Relaxed structures from a DFT study of Sn on N's site in free-standing monolayer h-BN

They can include metastable forms and reference structures, such as a clean host or a free molecule. Learned potentials proposed many of the starting structures, and made any amorphous part.

A slab (B81N80Sn, charge -2, net moment 1 μB), relaxed in r2SCAN+rVV10:
162
Lattice="22.4948 0 0 -11.2474 19.4811 0 0 0 16" pbc="T T F"
B 9.995 -0.001 6.639
B 12.5 -0.001 6.64
N 9.997 1.442 6.637
N 12.499 1.442 6.637
B 11.248 2.163 6.63
N 11.248 3.606 6.623
B 9.996 4.327 6.629
B 12.499 4.327 6.629
N 9.997 5.771 6.619
N 12.498 5.771 6.619
B 8.745 6.492 6.632
B 11.248 6.492 6.612
B 13.75 6.492 6.632
N 8.747 7.936 6.619
N 11.248 7.937 6.607
N 13.748 7.936 6.619
B 7.496 8.657 6.629
B 9.997 8.659 6.612
B 12.498 8.659 6.613
B 15 8.657 6.63
N -4.997 10.101 6.638
N 4.998 10.101 6.638
N 7.497 10.102 6.623
N 9.998 10.102 6.619
N 12.498 10.102 6.619
N 14.998 10.102 6.623
B -6.247 10.824 6.631
B -3.747 10.821 6.64
B 3.747 10.821 6.64
B 6.247 10.824 6.631
B 8.747 10.826 6.63
B 11.248 10.826 6.632
B 13.748 10.826 6.63
N -6.248 12.267 6.638
N -3.749 12.266 6.628
N -1.249 12.265 6.626
N 1.25 12.265 6.627
N 3.749 12.266 6.628
N 6.249 12.267 6.638
B -4.999 12.99 6.64
B -2.499 12.987 6.626
B 0 12.986 6.622
B 2.5 12.987 6.626
B 5 12.99 6.64
N -2.5 14.431 6.626
N 0 14.43 6.615
N 2.5 14.431 6.627
B -1.25 15.152 6.622
B 1.251 15.152 6.622
N -1.25 16.595 6.626
N 1.251 16.595 6.626
B 0 17.316 6.626
N 0 18.759 6.628
B 7.491 0 6.708
B 15.005 0 6.709
N 7.496 1.442 6.707
N 15 1.442 6.707
B 8.744 2.162 6.663
B 13.752 2.162 6.664
N 8.746 3.606 6.653
N 13.749 3.606 6.654
B 7.492 4.326 6.69
B 15.003 4.326 6.691
N 7.497 5.771 6.666
N 14.999 5.771 6.667
B 6.243 6.49 6.69
B 16.252 6.49 6.691
N -3.747 7.935 6.708
N 3.747 7.935 6.707
N 6.247 7.936 6.654
N 16.249 7.936 6.654
B -4.995 8.655 6.664
B -2.495 8.651 6.709
B 0 8.651 6.736
B 2.495 8.651 6.709
B 4.995 8.655 6.664
N -2.498 10.098 6.659
N 0 10.098 6.673
N 2.498 10.098 6.659
B -1.249 10.819 6.652
B 1.249 10.819 6.652
N 8.748 12.268 6.654
N 11.248 12.268 6.667
N 13.747 12.268 6.654
B -7.498 12.992 6.664
B 7.499 12.992 6.664
B 9.998 12.994 6.691
B 12.497 12.994 6.691
N -7.499 14.433 6.708
N -5 14.433 6.659
N 5.001 14.433 6.659
N 7.499 14.433 6.708
B -6.252 15.159 6.709
B -3.751 15.154 6.652
B 3.752 15.154 6.652
B 6.253 15.159 6.709
N -3.752 16.596 6.672
N 3.752 16.596 6.673
B -5.005 17.32 6.735
B -2.503 17.317 6.652
B 2.503 17.317 6.652
B 5.005 17.32 6.736
N -2.502 18.759 6.658
N 2.503 18.76 6.659
B 6.241 2.162 6.778
B 16.254 2.162 6.778
N 6.247 3.607 6.76
N 16.248 3.607 6.761
B 4.991 4.324 6.833
B 17.504 4.325 6.834
N 4.997 5.771 6.76
N 17.498 5.771 6.761
B -3.743 6.488 6.779
B 3.743 6.488 6.778
N -1.247 7.931 6.765
N 1.248 7.931 6.765
N 9.998 14.432 6.761
N 12.497 14.432 6.761
B -8.749 15.16 6.779
B 8.75 15.16 6.779
B 11.248 15.161 6.834
N -6.253 16.6 6.765
N 6.253 16.6 6.765
N -5.005 18.761 6.764
N 5.006 18.761 6.765
B 4.987 0.002 6.879
B 17.508 0.002 6.879
N 5 1.443 6.877
N 17.496 1.443 6.877
N -2.499 5.773 6.877
N 2.5 5.773 6.877
B -1.245 6.482 6.879
B 1.245 6.482 6.879
N -8.747 16.595 6.877
N 8.748 16.595 6.877
B -7.506 17.326 6.879
B 7.506 17.326 6.879
B 3.748 2.161 7.047
B 18.747 2.161 7.048
N 3.756 3.611 6.988
N 18.739 3.611 6.988
B -2.495 4.33 7.048
B 2.496 4.33 7.047
N 0 5.761 6.986
N 11.248 16.587 6.988
B -9.995 17.32 7.047
B 9.995 17.32 7.047
N -7.507 18.765 6.986
N 7.508 18.765 6.986
B 2.492 0.005 7.248
B 20.003 0.004 7.248
B 0 4.32 7.249
N 2.533 1.453 7.326
N 19.963 1.453 7.327
N -1.275 3.631 7.327
N 1.276 3.631 7.327
N -9.99 18.726 7.326
N 9.991 18.726 7.326
B 1.397 2.249 7.826
B 21.099 2.249 7.826
B 11.248 19.311 7.825
Sn 0 1.443 9.393

A slab (B81N80Sn, charge +2, net moment 1 μB), relaxed in HSE06:
162
Lattice="22.4557 0 0 -11.2278 19.4472 0 0 0 16" pbc="T T F"
B 12.47 0.001 6.748
N 9.983 1.442 6.749
B 11.229 2.165 6.746
N 8.74 3.605 6.744
N 11.232 3.604 6.745
B 9.989 4.327 6.739
N 7.493 5.767 6.744
N 9.986 5.766 6.738
B 8.744 6.489 6.736
N 6.244 7.927 6.75
N 8.739 7.926 6.739
B 7.494 8.647 6.742
N 7.489 10.086 6.749
B 3.737 15.12 6.749
N 1.244 16.565 6.749
N 3.739 16.564 6.749
B 2.487 17.284 6.747
B 7.493 0.003 6.816
B 9.981 0.002 6.759
B 14.957 0 6.772
N 7.491 1.444 6.792
N 12.475 1.442 6.752
N 14.967 1.441 6.793
B 6.262 2.171 6.823
B 8.744 2.166 6.757
B 13.716 2.164 6.776
B 16.199 2.164 6.843
N 6.249 3.607 6.796
N 13.725 3.603 6.79
B 5.02 4.339 6.835
B 7.502 4.331 6.756
B 12.476 4.326 6.767
B 14.964 4.326 6.836
N 5 5.769 6.802
N 12.479 5.764 6.775
N 14.973 5.762 6.848
B 3.764 6.498 6.834
B 6.254 6.493 6.76
B 11.233 6.486 6.757
B 13.722 6.486 6.811
N 3.749 7.926 6.805
N 11.232 7.926 6.766
N 13.726 7.924 6.819
B 2.502 8.647 6.831
B 5 8.65 6.767
B 9.986 8.645 6.756
B 12.478 8.644 6.797
N 2.495 10.08 6.802
N 4.993 10.085 6.758
N 9.984 10.086 6.773
N 12.478 10.086 6.816
B 1.247 10.803 6.815
B 3.745 10.803 6.77
B 6.242 10.803 6.751
B 8.737 10.802 6.767
B 11.23 10.802 6.807
B 13.723 10.802 6.847
N -1.251 12.24 6.827
N 1.245 12.24 6.788
N 3.741 12.242 6.759
N 6.239 12.244 6.756
N 8.735 12.246 6.788
N 11.229 12.247 6.84
B -2.498 12.963 6.835
B -0.003 12.962 6.796
B 2.492 12.961 6.764
B 4.988 12.959 6.754
B 7.485 12.957 6.777
B 9.981 12.957 6.83
N -2.501 14.404 6.821
N -0.004 14.402 6.778
N 2.492 14.402 6.752
N 4.988 14.402 6.754
N 7.484 14.403 6.793
B -3.745 15.124 6.847
B -1.251 15.124 6.791
B 1.243 15.123 6.757
B 6.231 15.114 6.773
B 8.726 15.108 6.84
N -3.749 16.569 6.842
N -1.253 16.566 6.779
N 6.233 16.561 6.783
B -2.496 17.286 6.801
B -0.004 17.285 6.757
B 4.978 17.279 6.767
B 7.468 17.266 6.827
N -2.498 18.729 6.788
N -0.003 18.727 6.75
N 2.491 18.726 6.751
N 4.984 18.725 6.783
B 6.211 19.442 6.827
B 5.007 0.005 6.931
N 5.003 1.446 6.901
N 17.458 1.437 6.866
B 18.672 2.166 6.946
N 3.76 3.611 6.932
N 16.219 3.6 6.875
B 17.45 4.327 6.945
N 2.507 5.77 6.914
B 1.26 6.494 6.948
B 16.212 6.485 6.893
N -3.74 7.913 6.944
N 1.25 7.917 6.894
N 16.219 7.92 6.885
B -2.498 8.643 6.932
B 0.001 8.644 6.903
B 14.969 8.644 6.851
B 17.463 8.642 6.904
N -4.991 10.08 6.885
N -2.496 10.076 6.889
N -0.001 10.076 6.857
N 14.971 10.084 6.856
B -3.745 10.802 6.877
B -1.25 10.802 6.858
B 16.216 10.803 6.872
N -6.241 12.246 6.879
N -3.746 12.242 6.86
N 13.722 12.247 6.876
B -4.993 12.963 6.871
B 12.475 12.958 6.883
B 14.968 12.963 6.894
N -7.492 14.412 6.93
N -4.997 14.408 6.878
N 9.98 14.407 6.868
N 12.472 14.41 6.937
B -6.239 15.123 6.916
B 11.225 15.11 6.934
N -6.246 16.573 6.938
N 8.727 16.562 6.864
B 9.964 17.249 6.943
B -4.988 17.286 6.885
N -4.994 18.732 6.876
N 7.472 18.719 6.85
B 8.685 19.42 6.927
N 19.949 1.42 6.982
B 3.797 2.184 6.973
N 18.716 3.592 7.013
B 2.542 4.356 6.981
N 0.006 5.751 7.037
N 17.468 5.757 6.95
B -1.25 6.487 7.02
B 18.707 6.482 6.983
N -1.246 7.912 6.956
B 13.72 15.12 6.968
N -8.744 16.581 7.038
N 11.222 16.574 7.003
B -7.482 17.282 7.002
N -7.492 18.737 7.02
N 9.957 18.728 6.982
B 2.525 0.005 7.117
N 2.525 1.449 7.132
B 21.101 2.168 7.142
N 1.27 3.622 7.141
B 0.019 4.344 7.13
B 19.941 4.324 7.096
N -2.488 5.744 7.056
B 12.468 17.269 7.082
B 11.182 19.351 7.135
N -1.22 3.561 7.202
N -10 18.771 7.189
B 1.414 2.255 7.346
Sn 0.046 1.48 9.264

A slab (B81N80Sn, charge +1, net moment 2 μB), relaxed in HSE06:
162
Lattice="22.4557 0 0 -11.2278 19.4472 0 0 0 16" pbc="T T F"
N 9.981 5.763 6.744
N 12.476 5.763 6.725
N 14.971 5.763 6.744
B 11.228 6.484 6.717
B 13.721 6.484 6.713
B 16.214 6.485 6.747
N 8.734 7.923 6.723
N 11.228 7.923 6.691
N 13.723 7.923 6.68
N 16.218 7.922 6.701
B -4.992 8.644 6.705
B 7.488 8.644 6.733
B 9.982 8.643 6.697
B 12.475 8.643 6.674
B 14.969 8.644 6.674
N -4.99 10.083 6.675
N -2.495 10.081 6.716
N 4.991 10.083 6.744
N 7.486 10.084 6.718
N 9.981 10.084 6.688
N 12.476 10.084 6.663
N 14.971 10.084 6.656
B -6.238 10.804 6.662
B -3.743 10.804 6.687
B -1.247 10.804 6.722
B 1.248 10.804 6.745
B 3.744 10.804 6.745
B 6.239 10.804 6.73
B 8.734 10.803 6.706
B 11.228 10.802 6.68
B 13.723 10.803 6.661
N -6.238 12.245 6.67
N -3.743 12.244 6.682
N -1.247 12.243 6.707
N 1.248 12.243 6.73
N 3.744 12.244 6.738
N 6.239 12.245 6.736
N 8.734 12.245 6.723
N 11.228 12.245 6.703
N 13.723 12.246 6.679
B -7.485 12.963 6.692
B -4.99 12.965 6.687
B -2.495 12.965 6.699
B 0 12.965 6.721
B 2.496 12.965 6.738
B 4.991 12.964 6.746
B 7.486 12.962 6.746
B 9.981 12.961 6.736
B 12.476 12.961 6.714
N -7.486 14.406 6.742
N -4.992 14.407 6.721
N -2.496 14.406 6.717
N 0 14.405 6.73
N 2.497 14.406 6.749
B -3.742 15.126 6.737
B -1.247 15.126 6.734
B 1.248 15.126 6.749
B 7.489 0.002 6.843
B 9.982 0.001 6.799
B 12.475 0.001 6.798
B 14.968 0.001 6.841
N 9.981 1.442 6.802
N 12.476 1.442 6.796
N 14.971 1.442 6.837
B 8.737 2.163 6.82
B 11.228 2.163 6.789
B 13.72 2.163 6.803
N 8.734 3.603 6.806
N 11.228 3.602 6.772
N 13.723 3.602 6.779
N 16.217 3.603 6.842
B 7.491 4.325 6.824
B 9.982 4.324 6.772
B 12.475 4.324 6.757
B 14.966 4.325 6.785
N 7.487 5.763 6.792
N 17.465 5.762 6.809
B 6.243 6.486 6.804
B 8.736 6.484 6.751
B 18.707 6.488 6.818
N -3.743 7.921 6.754
N -1.247 7.919 6.818
N 1.248 7.919 6.839
N 3.744 7.922 6.809
N 6.239 7.923 6.766
B -2.497 8.644 6.759
B 0 8.645 6.802
B 2.498 8.645 6.801
B 4.994 8.645 6.77
N 0 10.08 6.751
N 2.496 10.081 6.76
N 4.992 14.406 6.771
N 7.487 14.406 6.788
N 9.981 14.405 6.796
N 12.475 14.406 6.777
B -6.237 15.124 6.76
B 3.743 15.125 6.774
B 6.238 15.123 6.804
B 8.732 15.117 6.829
B 11.228 15.115 6.838
B 13.724 15.118 6.799
N -6.241 16.568 6.827
N -3.745 16.568 6.777
N -1.248 16.567 6.759
N 1.249 16.567 6.769
N 3.745 16.568 6.802
B -4.988 17.286 6.825
B -2.494 17.287 6.781
B 0 17.287 6.772
B 2.495 17.287 6.794
B 4.989 17.286 6.847
N -2.496 18.729 6.807
N 0 18.728 6.788
N 2.497 18.728 6.81
B 4.998 0 6.945
B 17.458 0 6.947
N 7.486 1.442 6.853
N 17.463 1.442 6.947
B 6.247 2.165 6.896
B 16.21 2.165 6.872
N 6.24 3.603 6.88
B 5.002 4.328 6.914
B 17.456 4.328 6.873
N -2.497 5.763 6.909
N 2.498 5.764 6.94
N 4.992 5.763 6.862
B -1.251 6.489 6.906
B 1.252 6.489 6.924
B 3.751 6.488 6.866
N -8.733 16.564 6.897
N 6.241 16.568 6.858
N 8.733 16.564 6.918
B -7.481 17.281 6.908
B 7.482 17.28 6.93
N -4.992 18.729 6.87
N 4.993 18.729 6.877
N 4.994 1.442 6.961
B 18.689 2.169 7.036
N 3.747 3.604 7.014
N 18.71 3.604 6.985
B 2.515 4.339 7.044
B 19.942 4.339 7.021
N 0 5.759 6.992
N 11.228 16.563 6.959
B 9.976 17.261 7.014
B 12.481 17.261 7.005
N -7.488 18.728 7
N 7.488 18.728 7.01
B 3.768 2.169 7.053
N 2.508 1.439 7.218
N 19.948 1.44 7.212
N -1.253 3.614 7.206
N 1.253 3.613 7.215
B 0 4.343 7.153
N -9.973 18.715 7.199
N 9.973 18.715 7.203
B -8.714 19.436 7.154
B 8.715 19.436 7.158
B 1.365 2.229 7.464
B 21.089 2.231 7.459
B 11.229 19.308 7.452
Sn -0.002 1.435 9.344

A slab (B81N80Sn, charge +1), relaxed in HSE06:
162
Lattice="22.4557 0 0 -11.2278 19.4472 0 0 0 16" pbc="T T F"
N 9.982 1.441 6.732
N 12.474 1.44 6.722
N 14.966 1.437 6.744
B 8.741 2.166 6.746
B 11.23 2.163 6.725
B 13.719 2.161 6.749
N 8.745 3.606 6.725
N 11.237 3.604 6.733
B 7.504 4.332 6.746
B 9.992 4.328 6.727
N 7.5 5.771 6.732
N 9.993 5.768 6.739
B 8.748 6.491 6.735
N 6.248 7.931 6.745
N 8.745 7.931 6.749
B 7.497 8.651 6.746
N 6.236 12.244 6.75
B 4.983 12.957 6.742
N 4.981 14.398 6.72
B 3.73 15.116 6.718
B 6.226 15.113 6.722
N 1.235 16.56 6.741
N 3.73 16.559 6.696
N 6.224 16.556 6.699
B 2.481 17.28 6.709
B 4.973 17.276 6.689
B 7.464 17.266 6.731
N -0.009 18.724 6.738
N 2.484 18.722 6.702
N 4.975 18.72 6.692
N 7.458 18.711 6.732
B 1.237 19.445 6.717
B 3.726 19.443 6.708
B 6.209 19.438 6.726
B 9.974 0 6.757
N 7.492 1.445 6.8
N 17.456 1.432 6.787
B 6.259 2.173 6.847
B 16.206 2.157 6.801
N 6.258 3.611 6.805
N 13.731 3.601 6.789
B 12.483 4.325 6.774
N 5.009 5.775 6.815
N 12.486 5.765 6.809
B 6.256 6.494 6.756
B 11.239 6.488 6.786
N 3.751 7.927 6.826
N 11.239 7.929 6.819
B 4.999 8.648 6.773
B 9.991 8.65 6.794
N 2.492 10.075 6.843
N 4.992 10.085 6.763
N 7.492 10.09 6.757
N 9.988 10.092 6.823
B 3.74 10.799 6.788
B 6.241 10.804 6.754
B 8.739 10.808 6.795
N 1.239 12.234 6.839
N 3.736 12.238 6.765
N 8.736 12.251 6.811
B 2.486 12.956 6.783
B 7.483 12.961 6.772
N -0.012 14.398 6.827
N 2.484 14.397 6.751
N 7.48 14.403 6.762
B 1.235 15.118 6.771
B 8.724 15.116 6.814
N -1.261 16.564 6.82
N 8.721 16.562 6.795
B -0.012 17.282 6.763
N -2.504 18.728 6.813
B 8.678 19.415 6.835
B 7.482 0.006 6.851
N 19.938 1.407 6.912
B 18.686 2.149 6.899
N 16.228 3.594 6.881
B 5.024 4.341 6.877
B 14.975 4.32 6.861
N 14.981 5.758 6.915
B 3.764 6.495 6.865
B 13.731 6.484 6.881
N 13.731 7.924 6.921
B 2.499 8.637 6.879
B 12.484 8.648 6.887
N 12.481 10.09 6.925
B 1.243 10.794 6.878
B 11.233 10.81 6.891
N -1.255 12.234 6.934
N 11.23 12.255 6.926
B -0.009 12.957 6.866
B 9.981 12.969 6.876
N -2.508 14.403 6.925
N 9.979 14.417 6.893
B -1.259 15.122 6.857
N -3.758 16.572 6.932
B -2.506 17.287 6.854
B 9.957 17.268 6.902
N 9.941 18.724 6.912
B 4.99 0.019 7.03
N 5.01 1.455 6.967
N 3.785 3.626 7.045
N 18.731 3.574 7.039
B 17.471 4.31 6.988
N 17.478 5.743 7.046
N 2.518 5.772 6.983
B 1.264 6.473 7.049
B 16.226 6.475 6.995
N 1.252 7.907 6.976
N 16.226 7.914 7.023
B 0.003 8.628 7.007
B 14.977 8.642 6.986
N -2.495 10.066 7.034
N -0.003 10.067 6.954
N 14.973 10.085 7.013
B -6.237 10.804 7.042
B -3.743 10.796 7.037
B -1.25 10.793 6.976
B 13.725 10.809 6.988
N -3.75 12.24 7.014
N 13.719 12.255 7.025
B -4.997 12.968 7.033
B -2.503 12.96 6.959
B 12.473 12.975 7.001
N -5.005 14.414 7.024
N 12.466 14.426 7.049
B -3.754 15.129 6.962
B 11.221 15.136 6.994
N 11.213 16.595 7.042
B -5.002 17.297 6.986
N -5.002 18.738 6.952
B 3.799 2.194 7.122
B 2.553 4.353 7.13
B -3.728 6.454 7.107
B -1.232 6.454 7.147
N -3.732 7.895 7.092
N -1.24 7.892 7.082
B -4.983 8.63 7.059
B -2.489 8.624 7.074
N -4.988 10.074 7.054
N -6.245 12.25 7.052
B -7.492 12.977 7.057
N -7.503 14.428 7.087
B -6.251 15.14 7.063
B -8.75 15.152 7.104
N -6.26 16.588 7.066
B -7.502 17.314 7.135
B 21.143 2.056 7.209
B 19.982 4.269 7.185
N -2.471 5.709 7.177
N 0.018 5.722 7.173
N -8.766 16.613 7.17
B 12.441 17.33 7.183
N -7.51 18.762 7.159
B 11.105 19.442 7.207
B 2.504 0.062 7.325
N -1.191 3.49 7.327
B 0.058 4.297 7.334
N -10.048 18.831 7.323
N 2.572 1.491 7.432
N 1.331 3.641 7.438
B 1.475 2.289 7.871
Sn -0.05 1.408 9.311

A slab (B81N80Sn, net moment 1 μB), relaxed in HSE06:
162
Lattice="22.4557 0 0 -11.2278 19.4472 0 0 0 16" pbc="T T F"
N 14.969 10.083 6.644
B -6.238 10.804 6.645
B 9.982 0 6.729
N 9.979 1.44 6.73
N 12.477 1.441 6.746
B 8.73 2.159 6.747
B 11.228 2.16 6.73
N 8.727 3.599 6.742
N 11.225 3.6 6.72
N 13.722 3.601 6.745
B 9.977 4.32 6.722
B 12.474 4.321 6.721
N 9.976 5.76 6.711
N 12.472 5.761 6.702
N 14.968 5.763 6.721
B 8.728 6.48 6.722
B 11.224 6.481 6.698
B 13.72 6.482 6.696
B 16.215 6.484 6.718
N -3.745 7.928 6.708
N 6.233 7.919 6.745
N 8.729 7.92 6.711
N 11.224 7.921 6.688
N 13.72 7.922 6.671
N 16.216 7.924 6.674
B -4.993 8.646 6.674
B -2.496 8.645 6.717
B 7.482 8.641 6.724
B 9.977 8.642 6.699
B 12.473 8.642 6.675
B 14.968 8.643 6.659
N -4.99 10.085 6.651
N -2.494 10.085 6.685
N 0.001 10.084 6.722
N 2.495 10.082 6.736
N 4.989 10.082 6.733
N 7.483 10.082 6.722
N 9.978 10.082 6.703
N 12.473 10.082 6.673
B -3.742 10.805 6.664
B -1.246 10.805 6.698
B 1.249 10.805 6.723
B 3.743 10.805 6.733
B 6.237 10.805 6.732
B 8.731 10.803 6.722
B 11.226 10.803 6.697
B 13.721 10.803 6.661
N -6.236 12.243 6.652
N -3.741 12.245 6.662
N -1.245 12.246 6.689
N 1.251 12.246 6.714
N 3.746 12.246 6.734
N 6.239 12.246 6.747
N 8.732 12.244 6.747
N 11.227 12.243 6.722
N 13.723 12.243 6.676
B -7.484 12.961 6.674
B -4.989 12.964 6.663
B -2.493 12.966 6.678
B 0.003 12.966 6.704
B 2.499 12.967 6.729
B 12.475 12.962 6.719
N -7.482 14.401 6.706
N -4.988 14.405 6.683
N -2.492 14.406 6.687
N 0.004 14.407 6.709
N 2.501 14.409 6.742
B -6.236 15.123 6.713
B -3.74 15.126 6.694
B -1.244 15.127 6.702
B 1.253 15.128 6.731
N -3.741 16.567 6.717
N -1.244 16.568 6.712
N 1.254 16.569 6.741
B -2.493 17.287 6.719
B 0.005 17.288 6.728
N -2.495 18.727 6.731
N 0.004 18.728 6.732
B 7.484 -0.001 6.763
B 12.481 0.001 6.752
B 14.981 0.003 6.826
N 7.48 1.439 6.775
N 14.975 1.443 6.814
B 6.232 2.158 6.834
B 13.726 2.161 6.767
N 6.23 3.598 6.829
N 16.216 3.604 6.821
B 7.479 4.319 6.772
B 14.969 4.322 6.76
N -2.503 5.775 6.847
N 4.983 5.757 6.833
N 7.479 5.759 6.753
N 17.462 5.766 6.77
B 3.737 6.478 6.841
B 6.232 6.479 6.774
B 18.706 6.49 6.768
N -1.248 7.924 6.769
N 1.245 7.919 6.8
N 3.739 7.918 6.782
B -0.001 8.643 6.763
B 2.493 8.641 6.771
B 4.987 8.641 6.751
B 4.994 12.969 6.753
B 7.487 12.968 6.768
B 9.98 12.964 6.761
N 4.997 14.411 6.782
N 7.49 14.41 6.815
N 9.982 14.404 6.822
N 12.477 14.401 6.77
B -8.729 15.116 6.765
B 3.749 15.13 6.775
B 6.245 15.134 6.828
N -8.725 16.553 6.84
N -6.236 16.564 6.761
N 3.752 16.571 6.802
B -7.483 17.279 6.849
B -4.989 17.285 6.756
B 2.503 17.289 6.775
N -4.993 18.726 6.791
N 2.503 18.73 6.781
N 4.984 1.437 6.908
B 16.222 2.164 6.861
B 4.983 4.317 6.883
B 17.461 4.326 6.854
N 2.488 5.756 6.917
B -1.253 6.486 6.858
B 1.242 6.481 6.892
B 8.738 15.13 6.863
B 11.23 15.121 6.853
N 6.25 16.576 6.886
B 5 17.292 6.861
N -7.486 18.721 6.947
N 5.004 18.733 6.886
B -6.239 19.443 6.881
B 17.481 0.007 6.977
N 17.471 1.446 6.96
B 3.742 2.155 7.03
N 3.733 3.596 6.994
N 18.703 3.612 6.987
B 2.488 4.321 7.037
B 19.941 4.347 7.007
N -0.006 5.762 6.959
N 8.741 16.57 6.962
N 11.233 16.554 6.984
B 7.499 17.297 6.978
B 12.489 17.258 7
B 18.711 2.17 7.082
B 9.988 17.283 7.081
N 7.509 18.741 7.075
N 2.496 1.429 7.218
N 1.237 3.603 7.228
B -0.021 4.337 7.17
N -9.953 18.675 7.24
B -8.726 19.421 7.157
B 19.979 0.013 7.288
N 19.948 1.467 7.348
N -1.282 3.65 7.255
N 9.998 18.708 7.344
B 1.324 2.2 7.507
B 21.079 2.3 7.729
B 11.288 19.273 7.71
Sn -0.039 1.416 9.356

A slab (B81N80Sn, net moment 1 μB), relaxed in HSE06:
162
Lattice="22.4557 0 0 -11.2278 19.4472 0 0 0 16" pbc="T T F"
B 9.977 0 6.694
B 12.472 -0.001 6.676
B 14.966 -0.002 6.706
N 7.488 1.443 6.737
N 9.981 1.441 6.68
N 12.475 1.44 6.672
N 14.969 1.439 6.712
B 8.735 2.163 6.696
B 11.229 2.161 6.67
B 13.722 2.161 6.69
N 8.738 3.603 6.679
N 11.232 3.602 6.664
N 13.727 3.601 6.692
B 7.491 4.325 6.703
B 9.985 4.324 6.665
B 12.479 4.323 6.675
B 14.975 4.321 6.731
N 7.491 5.766 6.683
N 9.986 5.765 6.659
N 12.481 5.763 6.676
N 14.976 5.761 6.732
B 6.244 6.486 6.702
B 8.738 6.485 6.664
B 11.233 6.485 6.666
B 13.728 6.483 6.702
N 3.746 7.924 6.736
N 6.242 7.926 6.679
N 8.738 7.926 6.659
N 11.233 7.926 6.67
N 13.728 7.924 6.705
B 4.993 8.644 6.695
B 7.489 8.646 6.664
B 9.985 8.646 6.666
B 12.48 8.646 6.691
B 14.975 8.644 6.732
N 2.494 10.079 6.723
N 4.991 10.084 6.679
N 7.488 10.087 6.663
N 9.984 10.088 6.676
N 12.479 10.087 6.705
N 14.973 10.085 6.737
B 1.246 10.799 6.735
B 3.742 10.801 6.692
B 6.239 10.804 6.669
B 8.736 10.807 6.675
B 11.231 10.808 6.702
B 13.726 10.808 6.732
N -1.25 12.241 6.743
N 1.245 12.24 6.712
N 3.741 12.242 6.681
N 6.237 12.245 6.671
N 8.735 12.248 6.692
N 11.23 12.25 6.732
B -2.497 12.963 6.749
B -0.003 12.962 6.721
B 2.492 12.961 6.691
B 4.988 12.962 6.676
B 7.485 12.964 6.689
B 9.982 12.969 6.732
N -2.499 14.405 6.743
N -0.004 14.403 6.707
N 2.491 14.402 6.683
N 4.987 14.403 6.68
N 7.483 14.404 6.712
B -1.252 15.125 6.721
B 1.243 15.123 6.691
B 3.739 15.123 6.682
B 6.234 15.123 6.706
N -1.252 16.566 6.713
N 1.243 16.564 6.683
N 3.739 16.564 6.687
N 6.233 16.563 6.734
B -2.5 17.288 6.736
B -0.004 17.285 6.692
B 2.491 17.284 6.682
B 4.985 17.283 6.717
N -2.499 18.728 6.725
N -0.003 18.726 6.682
N 2.492 18.725 6.681
N 4.985 18.724 6.734
B 7.481 0.003 6.761
N 17.458 1.436 6.829
B 6.244 2.165 6.787
B 16.214 2.159 6.769
N 6.246 3.606 6.759
N 16.223 3.599 6.779
B 5.002 4.328 6.821
N 4.998 5.767 6.759
N 17.472 5.757 6.833
B 3.75 6.486 6.786
B 16.224 6.48 6.772
N -3.737 7.913 6.823
N 1.249 7.914 6.826
N 16.223 7.92 6.759
B -4.984 8.638 6.782
B -2.49 8.634 6.824
B 0.002 8.635 6.822
B 2.496 8.638 6.76
N -4.988 10.081 6.767
N -2.493 10.076 6.784
N 0 10.076 6.771
B -6.235 10.805 6.756
B -3.741 10.801 6.77
B -1.247 10.799 6.767
N -6.239 12.248 6.768
N -3.744 12.243 6.761
N 13.723 12.25 6.76
B -7.486 12.972 6.783
B -4.992 12.968 6.771
B 12.476 12.972 6.773
N -7.491 14.415 6.824
N -4.996 14.41 6.785
N 9.981 14.41 6.779
N 12.474 14.413 6.834
B -6.243 15.135 6.825
B -3.747 15.128 6.767
B 8.73 15.123 6.769
N -3.749 16.569 6.772
N 8.726 16.562 6.83
B -4.996 17.292 6.823
B 7.477 17.28 6.814
N -4.997 18.732 6.827
B 6.229 19.443 6.814
B 4.986 0.009 6.916
N 5.001 1.447 6.884
B 17.471 4.317 6.856
N 2.506 5.768 6.884
B -3.734 6.472 6.87
B 1.253 6.474 6.915
N -1.243 7.909 6.863
B -8.738 15.138 6.871
B 11.227 15.132 6.857
N -6.247 16.577 6.864
N 7.475 18.721 6.885
B 3.768 2.174 7.036
B 18.695 2.155 6.968
N 3.764 3.614 6.969
N 18.716 3.594 6.97
B 2.519 4.337 7.036
N -2.486 5.746 6.96
N 0.009 5.743 7.028
B -1.238 6.468 6.953
N -8.742 16.582 6.961
N 11.224 16.573 6.97
B -7.493 17.302 6.954
B 9.967 17.274 6.969
N -7.497 18.744 7.029
B -2.486 4.307 7.061
B -9.988 17.301 7.062
B 8.705 19.431 7.081
B 2.499 0.028 7.241
N 19.927 1.426 7.153
B 0.026 4.311 7.24
N 9.951 18.705 7.153
N 2.547 1.469 7.324
N -1.24 3.579 7.281
N 1.298 3.632 7.324
N -9.996 18.744 7.281
B 21.087 2.16 7.541
B 11.167 19.342 7.54
B 1.434 2.268 7.793
Sn 0.001 1.442 9.341
